Relaxed structures from a DFT study of interstitial H in amorphous Ga-Zn oxide (Ga:Zn = 1:5)

They can include metastable forms and reference structures, such as a clean host or a free molecule. Learned potentials proposed many of the starting structures, and made any amorphous part.

A periodic cell (Ga12O78Zn60), relaxed in r2SCAN:
150
Lattice="12.428 0 0 0 12.428 0 0 0 12.428" pbc="T T T"
O 5.867 7.715 0.2
Zn 4.847 9.344 0.241
O 3.141 3.658 0.387
O 0.154 8.186 0.399
O 0.664 11.642 0.507
Zn 2.713 11.619 0.489
Zn 5.857 5.656 0.608
O 9.738 3.477 0.675
O 6.159 3.583 0.748
Zn 6.55 12.153 0.766
Zn 7.61 7.79 1.025
O 8.614 11.746 1.103
Zn 7.963 2.794 1.22
O 12.407 4.979 1.31
Zn 9.477 5.406 1.27
Zn 0.223 9.912 1.288
Zn 1.848 4.682 1.4
Ga 9.238 10.072 1.359
O 3.751 10.252 1.538
O 2.509 0.885 1.627
O 7.701 5.95 1.621
O 2.277 6.966 1.656
Zn 0.264 6.888 1.907
Zn 0.639 0.568 2.016
Zn 4.576 3.59 1.99
Zn 11.204 3.605 2.007
O 10.886 10.15 2.082
Zn 2.738 8.792 2.431
O 8.135 9.091 2.435
O 5.108 5.427 2.493
O 6.267 12.367 2.648
O 12.221 2.212 2.778
Zn 8.289 0.175 2.905
O 8.074 2.147 3.018
Zn 4.872 11.047 3.047
Zn 3.429 6.148 3.085
O 1.079 9.558 3.084
O 10.043 4.667 3.244
O 2.442 4.426 3.273
Zn 6.856 5.519 3.434
Zn 3.237 1.119 3.466
O 11.689 7.082 3.457
O 4.64 2.55 3.653
Ga 11.105 10.941 3.709
O 0.106 12.141 3.748
Zn 6.33 1.669 3.912
O 3.589 7.876 3.924
Zn 0.926 3.335 4.016
Zn 11.199 1.211 4.119
Ga 7.672 8.985 4.145
O 9.736 12.135 4.093
Zn 1.774 11.062 4.223
O 3.53 11.807 4.176
O 6.023 9.895 4.293
Zn 8.925 3.368 4.356
O 6.985 7.259 4.403
Ga 11.045 5.703 4.458
Zn 0.088 8.447 4.533
Zn 5.271 8.072 4.8
O 2.103 2.011 4.89
Zn 3.454 3.598 4.864
O 7.396 4.393 4.936
O 12.297 4.467 5.213
O 11.283 9.867 5.152
O 7.137 0.636 5.362
O 10.163 2.141 5.406
Zn 6.438 11.356 5.459
Zn 2.684 8.198 5.652
O 8.54 9.045 5.748
O 10.176 6.502 5.846
O 1.876 9.978 5.838
Zn 8.341 6.891 5.866
O 1.013 7.34 5.888
Zn 8.976 0.639 6.007
Ga 9.983 9.934 6.445
O 2.896 4.449 6.464
O 4.389 7.861 6.531
Zn 11.457 3.218 6.561
Zn 1.184 5.386 6.571
Zn 2.061 1.576 6.74
Zn 7.023 4.327 6.828
O 6.036 10.756 7.213
O 9.203 11.452 7.245
O 7.161 6.384 7.282
O 10.068 4.149 7.469
Zn 5.079 6.359 7.464
Ga 1.976 10.648 7.472
Zn 0.246 7.879 7.612
O 0.538 2.55 7.714
O 7.631 2.674 7.732
Zn 10.64 5.942 7.71
Zn 5.046 9.198 7.809
O 11.06 9.239 7.845
O 1.413 12.357 7.79
Zn 4.729 12.152 7.862
O 3.671 1.396 7.996
O 5.346 4.564 7.997
Zn 3.68 3.557 8.059
O 0.105 6.042 8.083
Zn 12.168 0.889 8.326
O 3.625 10.513 8.325
O 10.283 1.422 8.375
Ga 9.271 2.959 8.537
Zn 7.464 11.004 8.545
O 1.224 9.432 8.772
Zn 6.439 1.794 8.861
Ga 7.414 7.213 8.946
O 9.4 6.746 9.009
O 5.48 7.721 9.017
Zn 9.856 12.15 9.084
Zn 9.772 8.585 9.302
O 7.87 9.065 9.271
Ga 12.017 10.068 9.331
O 6.058 12.418 9.292
Zn 2.554 0.592 9.509
Zn 0.852 3.192 9.625
O 11.794 11.841 9.625
O 2.671 3.795 9.673
Zn 5.976 4.73 9.906
Zn 2.876 9.82 10.05
O 5.695 2.89 10.207
O 9.075 3.537 10.291
O 8.569 11.501 10.28
O 7.249 6.056 10.411
Zn 9.128 5.516 10.555
O 11.07 9.191 10.56
O 1.443 1.466 10.832
O 11.886 3.713 10.801
Zn 5.013 7.382 10.84
O 3.081 11.564 10.896
Zn 5.025 11.986 10.869
Zn 7.753 9.892 11.104
Ga 3.05 4.706 11.192
O 4.682 5.517 11.295
O 3.419 8.559 11.348
Zn 12.392 0.261 11.407
Ga 10.39 2.887 11.43
O 1.613 5.805 11.514
O 10.663 1.104 11.677
Zn 8.966 0.239 11.801
Zn 12.177 5.33 11.766
Ga 5.892 2.293 11.879
O 6.119 10.681 11.927
O 10.329 6.131 12.032
Zn 10.794 8.021 12.019
O 4.637 0.991 12.187
Zn 1.985 7.565 12.178
O 7.437 1.35 12.324
Zn 2.778 1.795 12.297
O 8.942 8.893 12.37

A periodic cell (Ga12HO78Zn60, net moment 1 μB), relaxed in r2SCAN:
151
Lattice="12.428 0 0 0 12.428 0 0 0 12.428" pbc="T T T"
Zn 2.914 1.69 0.083
O 5.82 7.698 0.126
Zn 4.771 9.376 0.133
O 3.152 3.643 0.377
Zn 5.896 5.675 0.537
O 0.119 8.119 0.453
O 6.258 3.622 0.63
O 0.615 11.577 0.633
O 9.79 3.49 0.65
Zn 2.652 11.484 0.663
Zn 6.597 12.166 0.718
Zn 7.551 7.853 0.965
O 8.691 11.758 1.037
Zn 8.036 2.755 1.152
Zn 9.451 5.404 1.24
O 12.419 4.973 1.34
Zn 1.874 4.688 1.397
Zn 0.196 9.835 1.362
Ga 9.241 10.073 1.361
O 7.707 6.021 1.602
O 2.271 6.905 1.646
O 3.801 10.132 1.638
O 2.495 0.774 1.75
Zn 4.666 3.57 1.857
Zn 11.216 3.577 2.002
Zn 0.264 6.881 2.003
Zn 0.59 0.523 2.092
O 10.851 9.991 2.168
O 5.131 5.399 2.422
O 8.009 9.175 2.379
Zn 2.734 8.721 2.477
O 6.311 12.324 2.615
Zn 8.324 0.142 2.85
O 12.129 2.148 2.838
O 8.087 2.122 2.959
Zn 3.467 6.094 3.055
O 1.076 9.5 3.134
Zn 4.907 11.014 3.063
O 10.043 4.696 3.193
O 2.387 4.438 3.279
Zn 6.852 5.575 3.398
Zn 3.29 1.052 3.516
O 4.638 2.539 3.503
O 11.808 7.087 3.626
Ga 11.118 10.872 3.744
Zn 6.309 1.638 3.795
O 0.092 12.097 3.82
O 3.607 7.783 3.947
Zn 0.923 3.256 3.953
O 9.722 12.059 4.044
Ga 7.644 9.039 4.117
Zn 11.054 1.135 4.166
Zn 8.89 3.405 4.249
Zn 1.788 11.029 4.24
O 3.563 11.75 4.249
Ga 11.048 5.665 4.446
O 6.985 7.295 4.392
O 6.022 9.942 4.38
Zn 3.511 3.584 4.743
Zn 5.273 8.121 4.827
Zn 0.111 8.494 4.758
O 2.161 2.031 4.852
O 7.366 4.394 4.886
O 12.289 4.396 5.17
O 11.223 9.895 5.276
O 6.867 0.783 5.419
O 10.043 2.204 5.413
Zn 6.345 11.436 5.568
Zn 2.695 8.086 5.651
O 8.546 9.06 5.709
O 1.819 9.819 5.782
O 10.086 6.273 5.865
Zn 8.335 6.972 5.867
O 1.044 7.232 6.056
Zn 8.605 1.061 6.241
O 3.043 4.534 6.322
Zn 1.266 5.277 6.321
Ga 9.784 10.24 6.389
Zn 11.441 3.142 6.5
O 4.392 7.854 6.548
Zn 1.94 1.429 6.624
Zn 7.044 4.326 6.769
O 8.773 11.678 7.087
O 7.174 6.381 7.277
O 5.861 10.781 7.288
O 1.097 12.242 7.334
Zn 5.109 6.336 7.423
Ga 1.832 10.596 7.392
O 7.803 2.599 7.646
O 0.54 2.529 7.671
O 10.38 4.14 7.745
Zn 10.72 5.995 7.715
H 11.27 7.608 7.764
O 3.531 1.472 7.943
Zn 3.692 3.6 7.894
O 5.402 4.516 7.937
Zn 0.58 7.545 7.934
Zn 4.927 9.204 7.863
Zn 4.531 12.171 7.994
O 0.364 5.627 8.127
O 10.58 10.042 8.082
O 3.439 10.53 8.35
Zn 12.24 0.849 8.409
O 10.335 1.333 8.423
Ga 9.399 2.908 8.606
Zn 7.348 11.066 8.559
O 1.119 9.311 8.678
Zn 6.544 1.775 8.803
Zn 9.9 11.944 8.867
O 9.39 6.724 8.998
Ga 7.362 7.217 8.956
O 5.429 7.677 9.004
Zn 0.56 3.947 9.129
Zn 9.72 8.62 9.225
O 5.965 0.044 9.319
O 7.806 9.048 9.277
Ga 11.995 10.075 9.359
Zn 2.557 1.646 9.579
O 2.593 3.709 9.565
O 11.965 11.831 9.767
Zn 5.96 4.703 9.868
O 5.701 2.843 10.115
Zn 2.809 9.855 10.096
O 8.604 11.501 10.205
O 9.07 3.48 10.327
O 7.256 6.005 10.381
O 11.246 8.815 10.379
Zn 9.134 5.482 10.541
O 11.907 3.753 10.716
Zn 4.894 7.33 10.809
Zn 4.97 11.988 10.924
O 1.621 1.359 11.116
Ga 2.995 4.61 11.146
Zn 7.763 9.92 11.083
O 4.63 5.437 11.195
O 3.332 8.456 11.296
O 3.234 11.276 11.268
Ga 10.469 2.873 11.416
O 1.584 5.754 11.418
Zn 0.073 0.239 11.487
Zn 9.074 0.223 11.71
O 10.764 1.117 11.749
Ga 6.003 2.289 11.795
Zn 12.154 5.301 11.818
O 6.157 10.666 11.929
O 10.312 6.106 12.018
Zn 10.781 8.003 12.017
O 7.534 1.344 12.243
Zn 1.924 7.501 12.181
O 4.775 1.018 12.272
O 8.981 8.912 12.344

A periodic cell (Ga12HO78Zn60, net moment 1 μB), relaxed in HSE06:
151
Lattice="12.428 0 0 0 12.428 0 0 0 12.428" pbc="T T T"
Zn 2.906 1.697 0.079
O 5.823 7.705 0.124
Zn 4.763 9.383 0.127
O 3.148 3.649 0.371
Zn 5.898 5.681 0.546
O 0.12 8.126 0.456
O 9.79 3.491 0.644
O 6.258 3.62 0.638
O 0.61 11.572 0.629
Zn 2.649 11.481 0.672
Zn 6.607 12.168 0.725
Zn 7.55 7.857 0.967
O 8.697 11.754 1.041
Zn 8.036 2.753 1.15
Zn 9.453 5.404 1.234
O 12.42 4.969 1.338
Zn 1.877 4.698 1.394
Zn 0.185 9.838 1.375
Ga 9.239 10.072 1.369
O 7.713 6.027 1.601
O 2.271 6.901 1.644
O 3.795 10.12 1.642
O 2.488 0.776 1.742
Zn 4.67 3.571 1.866
Zn 11.213 3.578 1.999
Zn 0.263 6.879 1.995
Zn 0.589 0.52 2.089
O 10.843 9.99 2.176
O 5.132 5.399 2.424
O 8.013 9.174 2.383
Zn 2.731 8.714 2.488
O 6.309 12.317 2.616
O 12.125 2.149 2.834
Zn 8.321 0.144 2.852
O 8.084 2.12 2.956
Zn 3.469 6.095 3.048
O 1.074 9.491 3.141
Zn 4.9 11.012 3.065
O 10.046 4.693 3.195
O 2.388 4.437 3.274
Zn 6.854 5.581 3.401
Zn 3.28 1.057 3.511
O 4.639 2.533 3.508
O 11.814 7.073 3.623
Ga 11.117 10.87 3.746
Zn 6.308 1.626 3.798
O 0.088 12.089 3.81
Zn 0.92 3.259 3.951
O 3.606 7.775 3.951
O 9.724 12.051 4.036
Ga 7.638 9.033 4.113
Zn 11.048 1.127 4.15
Zn 8.887 3.399 4.248
Zn 1.781 11.023 4.25
O 3.553 11.753 4.234
Ga 11.043 5.664 4.445
O 6.981 7.299 4.396
O 6.026 9.939 4.377
Zn 3.493 3.575 4.74
Zn 5.268 8.13 4.827
Zn 0.098 8.483 4.755
O 2.148 2.029 4.851
O 7.372 4.397 4.889
O 12.283 4.398 5.169
O 11.223 9.896 5.274
O 6.885 0.766 5.412
O 10.046 2.191 5.404
Zn 6.353 11.424 5.577
Zn 2.698 8.094 5.651
O 8.551 9.066 5.691
O 1.836 9.828 5.798
O 10.101 6.303 5.859
Zn 8.339 6.985 5.87
O 1.044 7.247 6.07
Zn 8.614 1.048 6.247
O 3.023 4.529 6.319
Zn 1.251 5.288 6.317
Ga 9.788 10.228 6.387
Zn 11.435 3.135 6.495
O 4.395 7.857 6.548
Zn 1.943 1.441 6.633
Zn 7.05 4.32 6.772
O 8.786 11.658 7.094
O 7.19 6.385 7.286
O 5.86 10.781 7.293
O 1.105 12.244 7.336
Zn 5.136 6.355 7.434
Ga 1.835 10.602 7.401
O 0.538 2.532 7.678
O 7.798 2.585 7.654
O 10.358 4.112 7.729
Zn 10.701 5.962 7.704
H 11.234 7.628 7.752
O 3.538 1.482 7.937
Zn 3.691 3.62 7.89
O 5.405 4.524 7.932
Zn 4.92 9.204 7.86
Zn 0.629 7.549 7.953
Zn 4.529 12.168 8.003
O 0.327 5.659 8.132
O 10.594 10.006 8.067
Zn 12.23 0.843 8.389
O 10.326 1.314 8.4
O 3.436 10.53 8.356
Ga 9.396 2.886 8.599
Zn 7.347 11.066 8.561
O 1.119 9.32 8.684
Zn 6.532 1.781 8.817
Zn 9.905 11.932 8.874
O 9.41 6.738 8.983
Ga 7.371 7.219 8.962
O 5.44 7.683 9.008
Zn 0.551 3.961 9.124
Zn 9.716 8.627 9.235
O 5.959 0.043 9.319
O 7.807 9.046 9.29
Ga 11.99 10.071 9.354
Zn 2.557 1.681 9.57
O 2.593 3.728 9.564
O 11.953 11.821 9.755
Zn 5.958 4.712 9.867
O 5.716 2.853 10.131
Zn 2.814 9.862 10.106
O 8.606 11.502 10.208
O 9.087 3.473 10.314
O 7.27 6.003 10.37
O 11.249 8.818 10.377
Zn 9.146 5.481 10.525
O 11.906 3.753 10.716
Zn 4.894 7.328 10.812
Zn 4.982 11.992 10.942
O 1.628 1.344 11.103
Ga 2.996 4.617 11.148
Zn 7.768 9.926 11.092
O 4.628 5.439 11.193
O 3.329 8.449 11.29
O 3.252 11.263 11.286
Ga 10.472 2.875 11.413
O 1.585 5.753 11.414
Zn 0.073 0.234 11.477
Zn 9.075 0.225 11.719
O 10.764 1.122 11.737
Ga 6.002 2.295 11.806
Zn 12.155 5.294 11.822
O 6.162 10.669 11.94
O 10.313 6.108 12.014
Zn 10.785 8.003 12.013
O 7.53 1.343 12.247
Zn 1.92 7.496 12.179
O 4.771 1.033 12.267
O 8.987 8.919 12.353

A periodic cell (Ga12HO78Zn60, charge -1), relaxed in r2SCAN:
151
Lattice="12.428 0 0 0 12.428 0 0 0 12.428" pbc="T T T"
Zn 2.885 1.675 0.083
O 5.802 7.678 0.122
Zn 4.755 9.356 0.143
O 3.144 3.622 0.38
Zn 5.864 5.671 0.549
O 0.115 8.089 0.462
O 6.224 3.611 0.648
O 0.585 11.575 0.613
O 9.766 3.494 0.66
Zn 2.627 11.46 0.65
Zn 6.572 12.16 0.71
Zn 7.527 7.842 0.962
O 8.666 11.75 1.033
Zn 8.009 2.753 1.155
Zn 9.424 5.405 1.229
Zn 0.197 9.824 1.342
Zn 1.854 4.721 1.359
O 12.384 4.986 1.381
Ga 9.22 10.066 1.351
O 7.684 6.01 1.609
O 3.786 10.129 1.644
O 2.472 0.75 1.747
O 2.272 6.903 1.665
Zn 4.625 3.57 1.875
Zn 11.182 3.591 2.036
Zn 0.267 6.903 2.048
Zn 0.564 0.511 2.083
O 10.84 9.947 2.135
O 5.115 5.393 2.447
O 8.002 9.162 2.379
Zn 2.719 8.72 2.506
O 6.286 12.326 2.605
O 12.092 2.134 2.829
Zn 8.297 0.124 2.863
O 8.073 2.111 2.957
Zn 3.441 6.078 3.08
O 1.062 9.516 3.114
Zn 4.885 11.014 3.06
O 10.015 4.723 3.229
O 2.366 4.412 3.252
Zn 6.849 5.56 3.416
Zn 3.257 1.035 3.516
O 4.609 2.524 3.517
O 11.905 7.08 3.716
Ga 11.128 10.81 3.719
Zn 6.29 1.639 3.792
O 0.07 12.073 3.806
Zn 0.886 3.256 3.941
O 3.586 7.768 3.972
O 9.712 11.989 4.007
Ga 7.64 9.034 4.117
Zn 11.031 1.078 4.15
Zn 1.773 11.001 4.246
Zn 8.878 3.383 4.264
O 3.546 11.739 4.261
O 7.008 7.282 4.4
O 6.007 9.925 4.352
Ga 11.026 5.692 4.482
Zn 3.461 3.565 4.747
O 2.112 2.01 4.836
Zn 5.28 8.093 4.805
O 7.35 4.367 4.896
Zn 0.112 8.449 4.962
O 12.235 4.37 5.173
O 11.211 9.872 5.272
O 6.877 0.744 5.383
O 10.014 2.142 5.384
Zn 6.329 11.408 5.552
Zn 2.711 8.057 5.71
O 8.514 9.09 5.719
O 1.779 9.79 5.795
O 10.164 6.448 5.897
Zn 8.358 7.001 5.908
O 1.085 7.21 6.219
Zn 8.579 1.042 6.263
O 2.953 4.485 6.324
Zn 1.167 5.248 6.347
Ga 9.788 10.23 6.398
Zn 11.373 3.11 6.504
O 4.45 7.877 6.535
Zn 1.92 1.44 6.625
Zn 7.051 4.341 6.792
O 8.801 11.673 7.115
O 7.186 6.372 7.291
O 5.882 10.789 7.284
O 1.098 12.242 7.329
Ga 1.82 10.581 7.412
Zn 5.084 6.375 7.499
O 10.134 4.109 7.566
O 0.492 2.533 7.661
O 7.723 2.547 7.653
Zn 10.709 5.938 7.721
O 3.52 1.482 7.94
Zn 3.664 3.632 7.903
O 5.377 4.537 7.947
Zn 4.924 9.216 7.878
Zn 4.518 12.166 7.984
O 10.611 9.978 8.058
O 0.195 5.617 8.162
Zn 1.395 7.183 8.222
O 3.458 10.537 8.326
Zn 12.219 0.844 8.388
O 10.307 1.334 8.422
Ga 9.334 2.883 8.589
Zn 7.348 11.066 8.562
Zn 6.465 1.763 8.819
O 1.165 9.399 8.778
H 2.813 7.078 8.874
Zn 9.907 11.935 8.896
O 9.45 6.77 8.977
Ga 7.401 7.221 8.964
O 5.486 7.711 9.025
Zn 0.536 3.949 9.129
O 5.927 0.027 9.337
Zn 9.737 8.642 9.25
O 7.823 9.062 9.277
Ga 12.003 10.073 9.35
Zn 2.543 1.637 9.574
O 2.562 3.703 9.572
O 11.901 11.848 9.744
Zn 5.968 4.711 9.876
O 5.656 2.855 10.136
Zn 2.728 9.823 10.083
O 8.577 11.511 10.21
O 9.067 3.488 10.311
O 7.28 5.992 10.369
Zn 9.163 5.498 10.499
O 11.189 8.944 10.466
O 11.885 3.756 10.728
Zn 4.835 7.331 10.784
Zn 4.924 11.952 10.923
O 1.595 1.353 11.107
Ga 2.997 4.594 11.145
Zn 7.745 9.915 11.08
O 4.621 5.438 11.201
O 3.183 11.261 11.247
O 3.327 8.476 11.345
Ga 10.445 2.874 11.419
Zn 0.041 0.232 11.465
O 1.583 5.703 11.529
Zn 9.05 0.225 11.714
O 10.739 1.121 11.761
Ga 5.963 2.283 11.809
Zn 12.129 5.29 11.852
O 6.135 10.653 11.933
O 10.298 6.109 12.02
Zn 10.77 8.001 12.031
O 7.507 1.348 12.242
Zn 1.928 7.492 12.195
O 4.747 0.995 12.271
O 8.945 8.896 12.347

A periodic cell (Ga12HO78Zn60, charge -1), relaxed in HSE06:
151
Lattice="12.428 0 0 0 12.428 0 0 0 12.428" pbc="T T T"
Zn 2.88 1.682 0.079
O 5.803 7.686 0.122
Zn 4.749 9.365 0.137
O 3.14 3.628 0.375
O 0.11 8.098 0.469
Zn 5.867 5.679 0.555
O 0.584 11.567 0.611
O 9.767 3.492 0.654
O 6.225 3.609 0.654
Zn 2.627 11.459 0.654
Zn 6.58 12.161 0.717
Zn 7.526 7.847 0.965
O 8.672 11.746 1.038
Zn 8.009 2.752 1.154
Zn 9.427 5.405 1.226
Zn 1.858 4.731 1.359
O 12.385 4.982 1.381
Zn 0.184 9.827 1.361
Ga 9.22 10.066 1.361
O 7.69 6.015 1.608
O 3.786 10.121 1.648
O 2.467 0.753 1.739
O 2.266 6.901 1.668
Zn 4.627 3.571 1.881
Zn 11.18 3.589 2.03
Zn 0.263 6.9 2.046
Zn 0.565 0.506 2.08
O 10.831 9.958 2.151
O 5.115 5.393 2.444
O 8.008 9.159 2.385
Zn 2.721 8.718 2.516
O 6.288 12.318 2.608
O 12.093 2.135 2.824
Zn 8.298 0.13 2.861
O 8.071 2.112 2.955
Zn 3.444 6.083 3.074
O 1.063 9.505 3.124
Zn 4.883 11.01 3.069
O 2.374 4.412 3.248
O 10.017 4.718 3.223
Zn 6.847 5.567 3.414
Zn 3.251 1.037 3.511
O 4.614 2.515 3.517
O 11.885 7.075 3.707
Ga 11.123 10.819 3.729
Zn 6.291 1.623 3.797
O 0.068 12.07 3.8
Zn 0.89 3.256 3.935
O 3.593 7.766 3.973
O 9.715 11.996 4.004
Zn 11.028 1.083 4.137
Ga 7.64 9.025 4.115
O 3.536 11.74 4.247
Zn 8.872 3.384 4.263
Zn 1.765 10.997 4.259
O 7.002 7.286 4.401
O 6.023 9.93 4.357
Ga 11.022 5.686 4.475
Zn 3.452 3.552 4.741
O 2.105 2.008 4.835
Zn 5.279 8.111 4.81
O 7.351 4.375 4.899
Zn 0.106 8.445 4.945
O 12.236 4.373 5.163
O 11.21 9.877 5.274
O 6.898 0.736 5.383
O 10.023 2.147 5.38
Zn 6.361 11.399 5.574
Zn 2.715 8.066 5.707
O 8.527 9.082 5.704
O 1.79 9.797 5.808
O 10.148 6.42 5.887
Zn 8.349 7 5.909
O 1.088 7.219 6.206
Zn 8.597 1.035 6.269
O 2.946 4.478 6.317
Zn 1.168 5.259 6.335
Ga 9.789 10.217 6.4
Zn 11.38 3.117 6.498
O 4.452 7.882 6.533
Zn 1.921 1.444 6.63
Zn 7.039 4.342 6.793
O 8.798 11.651 7.11
O 7.186 6.377 7.3
O 5.877 10.787 7.293
O 1.096 12.238 7.322
Ga 1.817 10.583 7.419
Zn 5.088 6.391 7.516
O 10.168 4.095 7.595
O 0.492 2.525 7.67
O 7.727 2.554 7.661
Zn 10.705 5.933 7.712
O 3.521 1.487 7.935
Zn 3.657 3.647 7.901
O 5.372 4.544 7.947
Zn 4.911 9.216 7.879
Zn 4.513 12.163 7.992
O 10.61 9.965 8.055
O 0.199 5.625 8.152
Zn 1.383 7.196 8.216
O 3.451 10.539 8.331
Zn 12.202 0.83 8.364
O 10.289 1.314 8.384
Ga 9.34 2.871 8.585
Zn 7.344 11.061 8.567
Zn 6.465 1.774 8.831
H 2.83 7.087 8.842
O 1.158 9.412 8.784
Zn 9.902 11.923 8.895
O 9.449 6.765 8.97
Ga 7.401 7.22 8.971
O 5.49 7.718 9.035
Zn 0.524 3.958 9.124
Zn 9.736 8.632 9.245
O 5.923 0.033 9.332
O 7.825 9.056 9.29
Ga 11.993 10.069 9.348
Zn 2.538 1.667 9.566
O 2.563 3.716 9.576
O 11.891 11.839 9.735
Zn 5.957 4.717 9.877
Zn 2.729 9.828 10.09
O 5.676 2.862 10.15
O 8.575 11.515 10.211
O 9.082 3.477 10.302
O 7.283 5.989 10.365
Zn 9.164 5.492 10.49
O 11.188 8.935 10.457
O 11.888 3.752 10.733
Zn 4.829 7.331 10.79
Zn 4.938 11.958 10.937
O 1.604 1.336 11.099
Ga 2.994 4.601 11.148
Zn 7.753 9.918 11.088
O 4.616 5.439 11.202
O 3.319 8.472 11.347
O 3.204 11.249 11.26
Ga 10.448 2.874 11.418
Zn 0.043 0.226 11.458
O 1.582 5.705 11.527
Zn 9.05 0.226 11.722
O 10.738 1.123 11.748
Ga 5.965 2.287 11.819
Zn 12.129 5.282 11.857
O 6.142 10.657 11.94
O 10.298 6.108 12.016
Zn 10.771 8 12.026
O 7.504 1.346 12.248
Zn 1.919 7.489 12.199
O 4.746 1.008 12.267
O 8.952 8.904 12.358

A periodic cell (Ga12HO78Zn60, charge +1), relaxed in r2SCAN:
151
Lattice="12.428 0 0 0 12.428 0 0 0 12.428" pbc="T T T"
Zn 2.935 1.646 0.052
O 5.852 7.677 0.108
Zn 4.803 9.369 0.132
O 3.247 3.586 0.369
O 0.172 8.133 0.416
O 9.833 3.435 0.639
Zn 5.901 5.657 0.55
O 0.647 11.579 0.596
O 6.281 3.61 0.655
Zn 2.691 11.474 0.656
Zn 6.567 12.177 0.74
Zn 7.555 7.823 1.015
O 8.688 11.754 1.077
Zn 8.057 2.759 1.177
Zn 9.509 5.381 1.344
Zn 0.192 9.846 1.346
Zn 1.97 4.647 1.365
O 0.084 4.897 1.369
Ga 9.233 10.061 1.393
O 7.738 5.988 1.624
O 2.324 6.917 1.622
O 3.838 10.137 1.64
O 2.562 0.768 1.76
Zn 4.725 3.528 1.925
Zn 0.333 6.829 1.915
Zn 11.257 3.528 1.977
Zn 0.656 0.506 2.061
O 10.859 10.07 2.176
O 5.152 5.385 2.431
Zn 2.739 8.735 2.437
O 8.001 9.173 2.418
O 6.325 12.335 2.648
O 12.265 2.166 2.806
Zn 8.347 0.177 2.854
O 8.085 2.158 3.009
Zn 3.501 6.126 3.037
O 1.098 9.53 3.116
Zn 4.893 11.05 3.073
O 10.101 4.623 3.207
O 2.489 4.44 3.271
Zn 6.858 5.565 3.385
O 11.734 7.063 3.438
Zn 3.319 1.119 3.543
O 4.732 2.562 3.627
Ga 11.105 10.93 3.767
O 0.114 12.117 3.811
Zn 6.359 1.568 3.903
Zn 0.989 3.329 3.937
O 3.538 7.801 3.954
Ga 7.598 9.053 4.144
O 9.74 12.149 4.116
Zn 11.218 1.2 4.15
Zn 8.924 3.384 4.319
Zn 1.808 11.046 4.258
O 3.574 11.806 4.267
Ga 11.116 5.661 4.4
O 6.857 7.317 4.365
O 5.975 9.949 4.407
Zn 0.054 8.452 4.543
Zn 3.552 3.681 4.811
Zn 5.178 8.17 4.832
O 2.237 2.143 4.902
O 7.556 4.614 4.978
O 12.367 4.448 5.183
O 11.27 9.846 5.203
O 7.125 0.639 5.443
O 10.149 2.166 5.403
Zn 8.268 6.843 5.621
Zn 2.578 8.16 5.619
Zn 6.353 11.393 5.615
O 10.144 6.452 5.718
O 8.531 8.977 5.705
O 1.867 9.922 5.838
O 0.905 7.298 5.937
Zn 9.003 0.578 5.995
O 3.146 4.736 6.422
Zn 11.515 3.158 6.481
Zn 1.23 5.388 6.453
Ga 9.957 9.839 6.475
Zn 2.002 1.476 6.64
O 4.28 7.857 6.55
Zn 7.1 4.4 6.85
Zn 4.494 6.142 7.237
O 5.985 10.709 7.349
O 9.187 11.371 7.254
O 1.179 12.324 7.393
Zn 9.915 5.843 7.486
O 7.86 6.279 7.472
Ga 1.876 10.658 7.455
O 0.602 2.604 7.686
O 7.717 2.753 7.742
O 10.418 4.075 7.731
Zn 0.237 7.721 7.711
Zn 4.897 9.185 7.845
O 5.441 4.668 7.94
O 11.013 9.079 7.875
O 3.605 1.514 7.952
Zn 3.811 3.551 7.969
Zn 4.593 12.174 8.043
O 0.427 5.854 8.218
Zn 12.228 0.913 8.329
O 10.31 1.332 8.313
O 3.513 10.564 8.358
Ga 9.366 2.885 8.566
Zn 7.451 11.036 8.577
Zn 6.551 1.789 8.831
O 1.19 9.386 8.764
Ga 7.179 7.218 8.921
O 5.373 7.626 8.957
Zn 0.564 4.111 9.093
Zn 9.936 12.063 9.059
O 6.027 0.051 9.328
H 11.226 6.308 9.312
O 10.266 6.514 9.311
O 7.931 8.886 9.312
Ga 11.985 10.003 9.336
Zn 9.775 8.442 9.354
Zn 2.514 1.679 9.549
O 2.628 3.724 9.562
O 11.869 11.794 9.606
Zn 6.065 4.719 9.882
O 5.677 2.881 10.133
Zn 2.768 9.859 10.101
O 8.58 11.439 10.22
O 9.099 3.426 10.323
O 7.435 6.002 10.294
O 11.049 9.162 10.597
O 11.924 3.757 10.695
Zn 9.22 5.382 10.679
Zn 4.867 7.326 10.809
Zn 5.012 11.957 10.916
O 1.619 1.302 11.094
Zn 7.796 9.846 11.124
Ga 3.078 4.574 11.151
O 4.707 5.433 11.192
O 3.361 8.465 11.293
O 3.275 11.259 11.266
Zn 0.073 0.17 11.412
Ga 10.508 2.827 11.389
O 1.657 5.685 11.506
O 10.755 1.042 11.611
Zn 9.039 0.199 11.754
Ga 6.006 2.295 11.805
Zn 12.21 5.23 11.873
O 6.198 10.648 11.935
O 10.375 6.089 12.14
Zn 10.802 7.991 12.075
Zn 1.966 7.484 12.15
O 4.813 0.984 12.271
O 7.54 1.347 12.264
O 8.968 8.865 12.412
